Relaxed point defects in InS (P63/mmc)

Each is one defect in a periodic cell, named by the atoms that it adds and removes. Nearby atoms may have rearranged, and its site needn't be the most stable one. Unless it was free, the lattice is the bulk crystal's, which may come from another functional.

One interstitial S atom (In28S29, charge -2), relaxed in r2SCAN+rVV10:
57
Lattice="7.738 6.7013 0 -1.9345 10.0519 0 0 0 16.309" pbc="T T T"
S 3.797 4.431 1.382
S 0.012 4.553 1.382
S 2.01 7.781 1.391
S 5.784 7.858 1.433
S 5.796 14.469 1.446
S 0.059 11.178 1.451
S 3.878 11.172 1.564
In 0.021 2.296 2.658
In 1.936 5.588 2.653
In 5.749 5.569 2.657
In 0.039 8.895 2.664
In 3.87 8.89 2.672
In 1.912 12.324 2.673
In 5.853 12.296 2.675
S 7.726 6.709 4.073
In 0.016 2.291 5.489
In 1.938 5.585 5.491
In 5.754 5.563 5.484
In 0.041 8.897 5.488
In 3.867 8.89 5.476
In 1.915 12.321 5.467
In 5.853 12.292 5.471
S 3.878 11.171 6.585
S 5.783 7.857 6.711
S 0.062 11.178 6.695
S 5.797 14.467 6.701
S 3.799 4.427 6.759
S 0.012 4.552 6.762
S 2.01 7.778 6.755
S -0.009 2.231 9.668
S 1.923 5.587 9.685
S 5.796 5.587 9.667
S -0.014 8.937 9.666
S 3.856 8.942 9.667
S 1.931 12.285 9.67
S 5.789 12.282 9.669
In -0.011 4.466 10.833
In 3.866 4.468 10.834
In 1.926 7.827 10.833
In 5.791 7.822 10.83
In -0.003 11.171 10.831
In 3.862 11.169 10.837
In 5.795 14.516 10.831
In -0.011 4.465 13.624
In 3.866 4.467 13.626
In 1.924 7.827 13.624
In 5.793 7.821 13.628
In -0.005 11.171 13.628
In 3.861 11.169 13.617
In 5.794 14.517 13.628
S -0.01 2.233 14.791
S 1.923 5.588 14.773
S 5.795 5.587 14.792
S -0.015 8.938 14.793
S 3.856 8.941 14.787
S 1.93 12.284 14.787
S 5.788 12.281 14.786

One interstitial S atom (In28S29, charge +1, atomic moments summing to 0.6 μB), relaxed in r2SCAN+rVV10:
57
Lattice="7.738 6.7013 0 -1.9345 10.0519 0 0 0 16.309" pbc="T T T"
In -0.018 8.96 0.951
S 5.692 14.262 0.972
S 5.811 8.038 1.286
S 2.086 7.776 1.442
S -0.008 11.379 1.411
S -0.008 4.507 1.516
S 3.83 4.467 1.527
S 3.904 11.207 1.535
In 5.9 5.685 2.016
In -0.045 2.231 2.693
In 1.889 5.608 2.691
In 3.911 8.978 2.678
In 1.969 12.272 2.69
In 5.841 12.405 2.68
S 5.236 15.817 4.078
In -0.047 2.228 5.446
In 1.885 5.606 5.449
In 1.967 12.272 5.449
In 3.908 8.979 5.469
In 5.839 12.407 5.467
In 5.898 5.687 6.141
S -0.01 4.505 6.625
S 3.826 4.465 6.615
S 3.901 11.209 6.609
S 2.081 7.774 6.693
S -0.011 11.382 6.729
S 5.811 8.044 6.86
In -0.02 8.963 7.198
S 5.69 14.261 7.178
S 0.014 2.23 9.631
S 1.924 5.561 9.615
S 3.868 8.945 9.645
S 1.966 12.307 9.622
S 5.794 5.631 9.685
S 5.813 12.213 9.72
S 0.021 8.95 9.84
In 0.041 4.438 10.847
In 3.86 4.479 10.829
In 5.819 7.876 10.841
In 5.708 14.442 10.85
In 2.059 7.729 10.855
In 3.836 11.153 10.853
In 0.032 11.316 10.856
In 0.042 4.438 13.609
In 3.862 4.479 13.624
In 2.06 7.729 13.604
In 5.815 7.876 13.617
In 3.836 11.15 13.608
In 0.035 11.316 13.608
In 5.707 14.444 13.605
S 0.021 8.948 14.619
S 5.814 12.216 14.735
S 0.013 2.228 14.826
S 1.926 5.56 14.841
S 5.793 5.631 14.773
S 3.866 8.943 14.82
S 1.97 12.309 14.838

One interstitial S atom (In28S29, charge +3, atomic moments summing to 0.6 μB), loosely relaxed in r2SCAN+rVV10:
57
Lattice="7.738 6.7013 0 -1.9345 10.0519 0 0 0 16.309" pbc="T T T"
S 5.769 14.219 0.97
In 0.013 8.939 1.068
S 5.824 8.018 1.215
S 3.794 4.413 1.423
S 2.086 7.702 1.375
S 3.908 11.187 1.445
S -0.072 11.315 1.495
S -0.01 4.273 1.664
In 5.864 5.641 1.827
In 1.875 5.529 2.636
In 3.93 8.946 2.555
In 1.987 12.247 2.616
In 5.86 12.304 2.621
In -0.142 1.91 3.017
S 5.208 16.064 3.926
In 3.932 9.081 5.34
In 1.975 5.649 5.386
In 2.037 12.373 5.372
In 5.809 12.415 5.409
In 5.96 5.741 6.027
S -0.161 11.129 6.011
S 3.879 4.503 6.596
S 3.895 11.244 6.608
S 2.163 7.828 6.659
S 0.034 4.81 6.77
S 5.57 7.976 6.974
In -0.001 2.404 7.085
In 0.052 8.932 7.112
S 5.719 14.324 7.09
S 1.95 5.595 9.602
S 3.856 8.972 9.645
S 1.949 12.315 9.564
S 0.052 2.252 9.686
S 5.788 5.62 9.658
S 0.02 8.989 9.724
S 5.801 12.262 9.688
In 3.857 4.465 10.818
In 2.018 7.774 10.83
In 5.75 7.831 10.84
In 3.838 11.182 10.835
In 5.732 14.495 10.828
In 0.037 4.567 10.854
In 0.133 11.267 10.887
In 0.029 4.442 13.614
In 3.848 4.455 13.625
In 2.012 7.744 13.61
In 5.82 7.863 13.626
In 3.826 11.147 13.596
In 5.756 14.462 13.619
In 0.026 11.281 13.663
S 0.026 8.949 14.692
S 5.802 12.221 14.712
S 0.004 2.237 14.81
S 1.922 5.564 14.818
S 5.793 5.606 14.753
S 3.858 8.934 14.78
S 1.963 12.3 14.841

In in place of one S atom (In29S27, charge +1), relaxed in r2SCAN+rVV10:
56
Lattice="7.738 6.7013 0 -1.9345 10.0519 0 0 0 16.309" pbc="T T T"
S 0.155 4.497 1.442
S 5.877 7.703 1.447
S 0.22 11.046 1.431
S 4.01 4.418 1.494
S 2.099 7.726 1.511
S 4.056 11.081 1.503
S 5.924 14.423 1.503
In 0.145 2.175 2.327
In 0.138 8.824 2.627
In 2.112 12.227 2.61
In 2.089 5.508 2.703
In 5.948 5.503 2.674
In 4.005 8.862 2.684
In 5.955 12.208 2.708
In 0.166 2.172 5.075
In 0.179 8.739 5.405
In 2.196 12.255 5.393
In 2.132 5.472 5.508
In 6.011 5.459 5.471
In 3.99 8.864 5.487
In 5.963 12.162 5.517
S 0.157 11.096 6.36
S 6.086 7.79 6.528
S 0.184 4.223 6.603
S 4.081 4.379 6.678
S 2.094 7.703 6.685
S 4.015 11.076 6.686
S 6 14.412 6.677
In 0.361 1.757 8.453
S 3.668 8.969 9.736
S -0.152 9.074 9.738
S 5.607 12.394 9.701
S 1.739 12.455 9.709
S 1.584 5.493 9.752
S 5.713 5.954 9.783
In 3.727 4.696 10.84
In 3.677 11.248 10.832
In -0.405 4.233 10.927
In 1.733 7.772 10.863
In 5.614 14.637 10.872
In 5.767 8.275 10.994
In 0.006 11.223 11.082
In 3.705 4.626 13.639
In 3.688 11.262 13.635
In -0.187 4.622 13.7
In 1.766 7.902 13.653
In 5.591 14.604 13.653
In 5.597 7.932 13.762
In -0.241 11.311 13.894
S -0.194 9.002 14.821
S 1.776 12.436 14.811
S 1.785 5.699 14.865
S 5.631 5.671 14.875
S 3.628 9.07 14.873
S 5.569 12.399 14.862
S -0.219 2.388 14.966

In in place of one S atom (In29S27, charge +3), relaxed in r2SCAN+rVV10:
56
Lattice="7.738 6.7013 0 -1.9345 10.0519 0 0 0 16.309" pbc="T T T"
S 0.014 4.562 1.475
S 5.735 7.766 1.469
S 0.098 11.116 1.47
S 3.883 4.464 1.605
S 1.947 7.819 1.603
S 3.888 11.171 1.593
S 5.82 14.52 1.602
In 0.013 2.232 2.336
In 1.94 5.582 2.747
In 5.82 5.591 2.746
In 0.013 8.943 2.749
In 3.887 8.932 2.737
In 1.938 12.278 2.742
In 5.821 12.281 2.746
In 0.01 2.236 5.088
In 3.848 8.97 5.543
In 1.998 5.598 5.55
In 5.87 5.557 5.552
In 0.001 8.883 5.554
In 1.953 12.345 5.551
In 5.757 12.26 5.556
S 0.016 4.307 6.627
S 5.962 7.915 6.629
S -0.125 11.251 6.626
S 3.917 4.503 6.755
S 1.953 7.818 6.753
S 3.836 11.168 6.761
S 5.834 14.48 6.763
In 0.03 2.251 8.449
S 1.852 5.522 9.612
S 5.815 5.639 9.628
S 3.918 8.88 9.624
S -0.037 9 9.607
S 5.841 12.242 9.62
S 1.884 12.297 9.625
In 1.899 7.807 10.749
In 3.85 4.484 10.792
In 3.866 11.151 10.769
In 5.797 14.52 10.791
In 0.096 11.127 10.947
In -0.022 4.607 10.996
In 5.676 7.736 10.995
In 3.862 4.48 13.586
In 1.917 7.812 13.561
In 3.852 11.166 13.565
In 5.792 14.506 13.583
In -0.008 4.461 13.809
In 5.796 7.819 13.809
In -0.021 11.168 13.768
S 5.801 5.542 14.794
S 1.96 5.614 14.793
S -0.013 8.892 14.772
S 3.806 8.955 14.774
S 1.947 12.306 14.768
S 5.744 12.293 14.788
S -0.007 2.229 14.911

In in place of one S atom (In29S27, charge -1), loosely relaxed in r2SCAN+rVV10:
56
Lattice="7.738 6.7013 0 -1.9345 10.0519 0 0 0 16.309" pbc="T T T"
S 3.934 4.447 1.421
S 0.052 4.516 1.445
S 0.103 11.13 1.442
S 5.861 14.523 1.443
S 2.005 7.823 1.47
S 5.812 7.792 1.456
S 3.928 11.14 1.466
In 0.06 2.228 2.445
In 2.021 5.579 2.608
In 5.852 5.552 2.625
In 0.052 8.905 2.631
In 2.004 12.288 2.618
In 5.833 12.299 2.623
In 3.913 8.932 2.669
In 0.074 2.251 5.208
In 2.031 5.627 5.396
In 5.867 5.578 5.419
In 0.078 8.902 5.42
In 2.036 12.321 5.408
In 5.842 12.327 5.411
In 3.919 8.964 5.465
S 0.077 4.456 6.489
S 0.048 11.197 6.487
S 3.936 4.49 6.617
S 2.008 7.819 6.642
S 5.944 7.861 6.552
S 3.937 11.196 6.629
S 5.867 14.537 6.62
In 0.036 2.324 8.641
S 0 8.789 9.704
S 1.823 12.318 9.736
S 5.59 12.368 9.742
S 1.696 5.34 9.823
S 5.777 5.849 9.842
S 3.81 8.825 9.836
In -0.307 11.118 10.77
In 3.837 4.5 10.884
In 1.838 7.645 10.922
In 3.688 11.127 10.877
In 5.722 14.582 10.899
In -0.425 4.242 10.959
In 5.995 8.163 11.08
In 0.041 11.132 13.605
In -0.034 4.474 13.727
In 3.864 4.472 13.68
In 1.894 7.798 13.704
In 3.811 11.177 13.67
In 5.79 14.513 13.691
In 5.797 7.84 13.827
S 0.057 2.234 14.915
S 1.935 5.57 14.891
S 5.788 5.557 14.903
S -0.032 8.906 14.9
S 3.79 8.966 14.902
S 1.918 12.315 14.888
S 5.73 12.285 14.887

In in place of one S atom (In29S27, charge -3), loosely relaxed in r2SCAN+rVV10:
56
Lattice="7.738 6.7013 0 -1.9345 10.0519 0 0 0 16.309" pbc="T T T"
S 3.865 4.456 1.403
S 3.901 11.162 1.439
S 5.865 14.524 1.412
S 0.008 4.466 1.491
S 1.99 7.803 1.505
S 5.801 7.788 1.517
S 0.036 11.17 1.505
In 0.001 2.221 2.598
In 5.822 5.497 2.639
In 0.03 8.913 2.642
In 1.993 12.309 2.632
In 5.794 12.315 2.632
In 1.971 5.557 2.65
In 3.886 8.964 2.705
In 0.056 2.244 5.378
In 1.966 5.585 5.448
In 5.768 5.698 5.44
In 0.038 8.93 5.432
In 2.026 12.252 5.419
In 5.855 12.321 5.423
In 3.979 8.831 5.507
S 3.905 4.441 6.596
S 0.038 4.453 6.624
S 1.952 7.809 6.632
S 3.95 11.142 6.591
S 0.045 11.179 6.59
S 5.794 14.557 6.571
S 6.004 7.897 6.811
In -0.033 2.244 8.886
S 1.974 12.245 9.735
S 5.707 5.557 9.785
S 1.995 5.667 9.77
S -0.004 8.784 9.751
S 3.738 8.967 9.772
S 5.736 12.397 9.774
In -0.017 4.326 10.705
In -0.185 11.192 10.7
In 5.913 7.954 10.79
In 3.824 4.405 10.91
In 3.875 11.172 10.916
In 5.739 14.584 10.937
In 1.915 7.821 11.01
In -0.024 4.498 13.539
In -0.002 11.131 13.542
In 5.693 7.795 13.602
In 3.84 4.465 13.7
In 3.816 11.167 13.706
In 5.765 14.527 13.723
In 1.903 7.834 13.777
S -0.034 2.231 14.736
S 1.899 5.566 14.889
S 5.756 5.571 14.913
S -0.057 8.945 14.92
S 1.877 12.286 14.88
S 5.772 12.27 14.861
S 3.819 8.969 14.951

In in place of one S atom (In29S27, charge +2, atomic moments summing to 0.6 μB), relaxed in r2SCAN+rVV10:
56
Lattice="7.738 6.7013 0 -1.9345 10.0519 0 0 0 16.309" pbc="T T T"
S 0.144 4.496 1.448
S 0.218 11.048 1.438
S 4.003 4.404 1.535
S 2.09 7.733 1.546
S 5.868 7.698 1.455
S 4.033 11.088 1.545
S 5.934 14.425 1.539
In 0.141 2.172 2.325
In 2.076 5.506 2.718
In 5.945 5.502 2.694
In 0.137 8.845 2.667
In 4.008 8.859 2.705
In 2.086 12.217 2.667
In 5.951 12.203 2.727
In 0.147 2.186 5.071
In 2.119 5.49 5.525
In 5.998 5.464 5.494
In 0.145 8.767 5.458
In 3.971 8.876 5.509
In 5.927 12.17 5.538
In 2.134 12.265 5.465
S 0.073 11.126 6.469
S 0.16 4.225 6.621
S 6.087 7.808 6.558
S 4.06 4.403 6.713
S 2.075 7.722 6.709
S 3.982 11.083 6.713
S 5.973 14.412 6.71
In 0.253 1.872 8.443
S 1.628 5.534 9.698
S 5.7 5.874 9.725
S 3.726 8.976 9.688
S -0.155 9.083 9.675
S 1.744 12.434 9.659
S 5.647 12.368 9.667
In 3.724 4.65 10.81
In 1.752 7.822 10.804
In 3.692 11.251 10.797
In 5.638 14.629 10.831
In -0.31 4.418 10.967
In 5.7 8.114 11.004
In -0.016 11.23 11.018
In 3.724 4.595 13.604
In 1.772 7.9 13.601
In 3.698 11.26 13.594
In 5.637 14.602 13.616
In -0.159 4.572 13.775
In 5.643 7.919 13.807
In -0.185 11.276 13.837
S 5.657 5.646 14.834
S 1.813 5.699 14.823
S -0.164 8.986 14.81
S 3.654 9.054 14.816
S 1.799 12.419 14.797
S 5.593 12.387 14.816
S -0.166 2.346 14.953

In in place of one S atom (In29S27, charge -2, atomic moments summing to 0.5 μB), loosely relaxed in r2SCAN+rVV10:
56
Lattice="7.738 6.7013 0 -1.9345 10.0519 0 0 0 16.309" pbc="T T T"
S 3.914 4.458 1.426
S 5.86 14.527 1.441
S 0.04 4.488 1.478
S 2.003 7.815 1.489
S 5.823 7.801 1.488
S 3.921 11.145 1.461
S 0.071 11.155 1.483
In 0.04 2.229 2.552
In 5.844 5.544 2.642
In 2.004 5.572 2.637
In 0.046 8.911 2.642
In 2.005 12.297 2.628
In 5.822 12.306 2.632
In 3.909 8.941 2.688
In 0.068 2.249 5.324
In 2.006 5.605 5.431
In 5.837 5.618 5.442
In 0.072 8.917 5.432
In 2.039 12.289 5.417
In 5.857 12.324 5.422
In 3.94 8.919 5.489
S 0.061 11.186 6.544
S 0.064 4.461 6.568
S 3.929 4.465 6.616
S 1.991 7.814 6.648
S 3.95 11.182 6.622
S 5.85 14.543 6.609
S 5.953 7.868 6.67
In 0.017 2.273 8.769
S -0.001 8.772 9.733
S 1.86 12.26 9.743
S 5.638 12.386 9.738
S 1.845 5.528 9.796
S 5.723 5.679 9.818
S 3.81 8.896 9.802
In -0.246 4.274 10.801
In -0.28 11.118 10.754
In 3.816 4.44 10.893
In 5.998 8.04 10.944
In 3.768 11.153 10.889
In 5.724 14.568 10.919
In 1.906 7.743 10.961
In -0.045 4.498 13.613
In 0.003 11.133 13.585
In 3.837 4.468 13.684
In 1.895 7.822 13.734
In 5.749 7.826 13.723
In 3.804 11.175 13.682
In 5.764 14.516 13.707
S 0.007 2.249 14.83
S 1.904 5.573 14.881
S 5.759 5.567 14.904
S -0.056 8.919 14.907
S 3.802 8.972 14.926
S 1.887 12.3 14.881
S 5.737 12.276 14.878

S in place of one In atom (In27S29, charge +1), loosely relaxed in r2SCAN+rVV10:
56
Lattice="7.738 6.7013 0 -1.9345 10.0519 0 0 0 16.309" pbc="T T T"
S 1.873 7.649 1.45
S 3.894 11.136 1.434
S 0.034 11.201 1.365
S 5.828 14.514 1.395
S 3.98 4.554 1.467
S -0.056 4.101 1.716
S 6.03 8.047 1.708
In 0.008 9.056 2.5
In 1.88 12.268 2.504
In 3.751 8.912 2.577
In 5.77 12.306 2.61
In 2.007 5.474 2.721
In 5.933 5.567 2.701
S 7.042 9.304 3.025
In -0.004 8.889 5.296
In 1.961 12.318 5.309
In 3.853 8.977 5.36
In 5.794 12.275 5.393
In 5.883 5.543 5.482
In 2.018 5.562 5.491
S 3.933 4.424 6.628
S 1.945 7.829 6.551
S 0.187 11.058 6.639
S 3.879 11.177 6.561
S 5.878 14.5 6.619
S 0.013 4.622 6.702
S 5.666 7.752 6.668
In 0.046 2.205 7.024
S 1.95 5.595 9.606
S 5.796 5.571 9.613
S -0.015 8.932 9.632
S 3.845 8.958 9.606
S 1.934 12.286 9.639
S 5.776 12.302 9.618
S 0.005 2.227 9.662
In 3.864 4.463 10.814
In -0.004 4.564 10.785
In 1.931 7.823 10.8
In 5.714 7.78 10.788
In 3.873 11.171 10.825
In 5.791 14.531 10.82
In 0.075 11.122 10.855
In -0.007 4.464 13.573
In 3.868 4.479 13.605
In 1.933 7.806 13.601
In 5.795 7.828 13.576
In 3.872 11.168 13.62
In 5.799 14.526 13.611
In 0.001 11.182 13.654
S -0.028 2.247 14.749
S 1.909 5.567 14.769
S 5.796 5.615 14.769
S 0.002 8.93 14.765
S 3.867 8.922 14.774
S 1.945 12.306 14.776
S 5.817 12.284 14.771

S in place of one In atom (In27S29, charge +3), relaxed in r2SCAN+rVV10:
56
Lattice="7.738 6.7013 0 -1.9345 10.0519 0 0 0 16.309" pbc="T T T"
S 0.052 4.093 1.362
S 4.003 4.516 1.415
S 2.001 7.774 1.432
S 6.179 7.963 1.39
S 3.807 11.119 1.406
S -0.221 11.335 1.394
S 5.914 14.399 1.385
S 0.053 2.225 2.315
In 2.043 5.531 2.624
In 5.986 5.521 2.633
In 0.029 8.867 2.62
In 5.772 12.175 2.599
In 1.957 12.355 2.637
In 3.905 8.941 2.651
In 2.004 5.509 5.419
In 5.914 5.56 5.434
In 0.02 8.909 5.419
In 3.953 8.915 5.446
In 5.852 12.194 5.404
In 1.941 12.277 5.438
S 1.987 7.777 6.496
S 3.952 4.446 6.567
S 3.908 11.15 6.557
S 5.869 14.442 6.559
S 0.059 4.604 6.716
S 5.711 7.684 6.742
S 0.199 11.033 6.739
In 0.05 2.201 7.194
S 1.91 5.627 9.632
S 5.732 5.589 9.648
S -0.079 8.947 9.641
S 3.783 8.998 9.627
S 1.884 12.333 9.65
S 5.725 12.348 9.643
S -0.051 2.266 9.746
In -0.052 4.638 10.822
In 5.628 7.794 10.817
In 1.873 7.855 10.824
In 3.821 11.215 10.845
In 3.804 4.491 10.869
In 0.049 11.133 10.851
In 5.73 14.569 10.866
In -0.061 4.531 13.602
In 5.722 7.847 13.596
In 1.871 7.857 13.636
In -0.04 11.201 13.626
In 3.81 11.205 13.645
In 3.8 4.508 13.67
In 5.743 14.57 13.665
S -0.069 2.276 14.715
S 1.846 5.624 14.83
S 5.735 5.649 14.831
S -0.052 8.989 14.83
S 3.816 8.961 14.809
S 1.869 12.314 14.83
S 5.753 12.319 14.816

S in place of one In atom (In27S29, charge -1), loosely relaxed in r2SCAN+rVV10:
56
Lattice="7.738 6.7013 0 -1.9345 10.0519 0 0 0 16.309" pbc="T T T"
S 0.07 4.754 1.125
S 0.063 11.207 1.357
S 4.009 4.573 1.505
S 2.049 7.836 1.47
S 3.954 11.155 1.512
S 5.798 14.581 1.473
S 6.135 8.011 2.079
In 1.887 5.531 2.515
In 0.051 9.056 2.48
In 5.989 12.239 2.534
In 1.901 12.282 2.502
In 3.852 8.979 2.74
In 5.914 5.523 2.834
S 7.169 9.197 3.419
In 1.913 5.492 5.325
In -0.031 8.833 5.289
In 1.904 12.23 5.309
In 5.8 12.241 5.324
In 3.805 8.884 5.506
In 5.774 5.46 5.596
In -0.165 2.056 5.839
S 3.779 4.346 6.623
S -0.027 4.425 6.599
S 1.852 7.709 6.58
S 0.012 11.046 6.567
S 3.858 11.171 6.575
S 5.85 14.436 6.64
S 5.606 7.664 6.841
S 3.83 8.95 9.643
S -0.01 2.25 9.676
S 1.896 5.589 9.673
S 5.784 5.571 9.656
S -0.029 8.953 9.67
S 1.895 12.274 9.661
S 5.784 12.282 9.671
In 3.842 4.462 10.817
In 1.909 7.831 10.831
In 5.772 7.823 10.796
In 3.84 11.174 10.834
In 5.788 14.517 10.84
In -0.026 4.479 10.88
In -0.021 11.171 10.878
In 3.888 4.492 13.599
In 1.939 7.844 13.62
In 5.796 7.85 13.58
In 3.848 11.191 13.622
In 5.793 14.55 13.629
In -0.013 4.487 13.681
In -0.017 11.19 13.679
S -0.041 2.239 14.811
S 1.962 5.608 14.764
S 5.796 5.637 14.785
S -0.004 8.936 14.797
S 3.876 8.952 14.788
S 1.929 12.327 14.796
S 5.764 12.318 14.788

S in place of one In atom (In27S29, charge -3), relaxed in r2SCAN+rVV10:
56
Lattice="7.738 6.7013 0 -1.9345 10.0519 0 0 0 16.309" pbc="T T T"
S -0.087 4.736 1.04
S 0.225 10.933 1.048
S 5.786 7.798 1.366
S 3.778 4.368 1.597
S 1.923 7.661 1.593
S 3.802 11.177 1.564
S 5.713 14.504 1.56
In 3.918 8.858 2.507
In -0.008 8.999 2.491
In 5.874 12.143 2.532
In 5.713 5.695 2.563
In 1.662 5.26 2.66
In 1.579 12.152 2.669
S 0.754 2.625 3.604
In 5.813 5.606 5.344
In 0.036 9.014 5.322
In 3.938 8.954 5.319
In 5.898 12.244 5.346
In 1.903 5.62 5.402
In 1.969 12.219 5.421
In 0.19 2.33 5.869
S 5.838 14.528 6.505
S 3.881 4.464 6.562
S 5.848 7.821 6.62
S 1.984 7.89 6.57
S 3.978 11.159 6.606
S 0.021 4.639 6.848
S 0.167 11.067 6.843
S -0.033 2.249 9.749
S 1.898 5.59 9.696
S 5.777 5.616 9.656
S -0.032 8.944 9.698
S 3.855 8.927 9.667
S 1.891 12.288 9.679
S 5.773 12.282 9.686
In 3.86 4.479 10.827
In 1.919 7.83 10.848
In 3.83 11.164 10.836
In 5.759 14.524 10.834
In -0.032 4.496 10.915
In 5.764 7.818 10.906
In -0.02 11.169 10.904
In 3.864 4.479 13.607
In 1.918 7.821 13.635
In 3.805 11.174 13.621
In 5.746 14.51 13.611
In -0.03 4.481 13.731
In 5.762 7.834 13.72
In -0.041 11.161 13.714
S 1.952 5.597 14.795
S 5.773 5.574 14.815
S -0.051 8.882 14.778
S 3.808 8.964 14.829
S 1.904 12.318 14.795
S 5.717 12.296 14.789
S -0.038 2.238 14.863

S in place of one In atom (In27S29, charge +2, atomic moments summing to 0.6 μB), loosely relaxed in r2SCAN+rVV10:
56
Lattice="7.738 6.7013 0 -1.9345 10.0519 0 0 0 16.309" pbc="T T T"
S 3.978 4.542 1.438
S 1.943 7.717 1.45
S 3.861 11.138 1.428
S 0.023 11.21 1.393
S 5.853 14.494 1.401
S -0.056 4.152 1.485
S 6.04 8.048 1.505
S -0.367 2.452 2.636
In 3.827 8.936 2.628
In 0.032 8.983 2.55
In 1.928 12.311 2.567
In 5.768 12.273 2.605
In 1.999 5.499 2.661
In 5.932 5.578 2.659
In 0 8.904 5.339
In 1.992 5.537 5.447
In 3.892 8.96 5.413
In 5.816 12.241 5.399
In 1.958 12.316 5.363
In 5.884 5.581 5.452
S 1.952 7.806 6.516
S 3.933 4.451 6.588
S 3.886 11.179 6.568
S 5.858 14.488 6.573
S 0.025 4.632 6.725
S 5.677 7.736 6.718
S 0.18 11.065 6.655
In 0.043 2.219 7.113
S 1.938 5.596 9.63
S 5.769 5.562 9.641
S -0.037 8.923 9.637
S 3.827 8.962 9.629
S 1.924 12.297 9.648
S 5.763 12.314 9.642
S -0.014 2.237 9.706
In -0.019 4.587 10.817
In 1.911 7.825 10.818
In 5.687 7.771 10.811
In 0.072 11.114 10.846
In 3.859 11.18 10.842
In 3.841 4.461 10.854
In 5.771 14.54 10.851
In -0.028 4.476 13.599
In 3.838 4.478 13.649
In 1.909 7.817 13.623
In 5.772 7.821 13.594
In -0.015 11.175 13.631
In 3.848 11.167 13.637
In 5.776 14.533 13.645
S -0.036 2.241 14.744
S 1.881 5.582 14.805
S 5.771 5.616 14.808
S -0.018 8.949 14.799
S 3.849 8.923 14.793
S 1.909 12.288 14.807
S 5.789 12.286 14.795

S in place of one In atom (In27S29, charge -2, atomic moments summing to 0.6 μB), loosely relaxed in r2SCAN+rVV10:
56
Lattice="7.738 6.7013 0 -1.9345 10.0519 0 0 0 16.309" pbc="T T T"
S -0.026 4.755 1.099
S 5.737 7.783 1.31
S 3.835 4.402 1.541
S 1.928 7.842 1.532
S -0.049 11.15 1.511
S 3.863 11.188 1.491
S 5.752 14.554 1.533
In 1.778 5.476 2.546
In 3.98 8.896 2.538
In 5.908 12.209 2.525
In 5.755 5.724 2.566
In -0.024 8.958 2.643
In 1.846 12.224 2.678
S 0.503 2.547 3.527
In 1.93 5.555 5.338
In 3.943 8.929 5.349
In 5.867 12.235 5.344
In 5.828 5.577 5.36
In 0.055 8.915 5.436
In 1.971 12.224 5.453
In 0.151 2.175 5.844
S 3.879 4.451 6.564
S 2.02 7.787 6.581
S 3.961 11.14 6.612
S 5.825 14.482 6.568
S 0.037 4.537 6.728
S 5.815 7.766 6.676
S 0.182 11.041 6.836
S -0.043 2.243 9.707
S 1.897 5.587 9.683
S 5.77 5.598 9.666
S -0.036 8.925 9.672
S 3.838 8.929 9.668
S 1.901 12.294 9.665
S 5.777 12.284 9.684
In 3.844 4.473 10.833
In 1.905 7.825 10.849
In -0.024 11.162 10.84
In 3.834 11.166 10.827
In 5.764 14.523 10.84
In -0.026 4.48 10.891
In 5.762 7.816 10.881
In 3.839 4.469 13.62
In 1.897 7.835 13.643
In -0.052 11.162 13.638
In 3.806 11.177 13.612
In 5.756 14.526 13.629
In -0.033 4.475 13.699
In 5.756 7.821 13.691
S -0.035 2.228 14.823
S 1.931 5.603 14.791
S 5.759 5.568 14.808
S -0.051 8.932 14.808
S 3.811 8.966 14.807
S 1.876 12.289 14.792
S 5.722 12.295 14.776
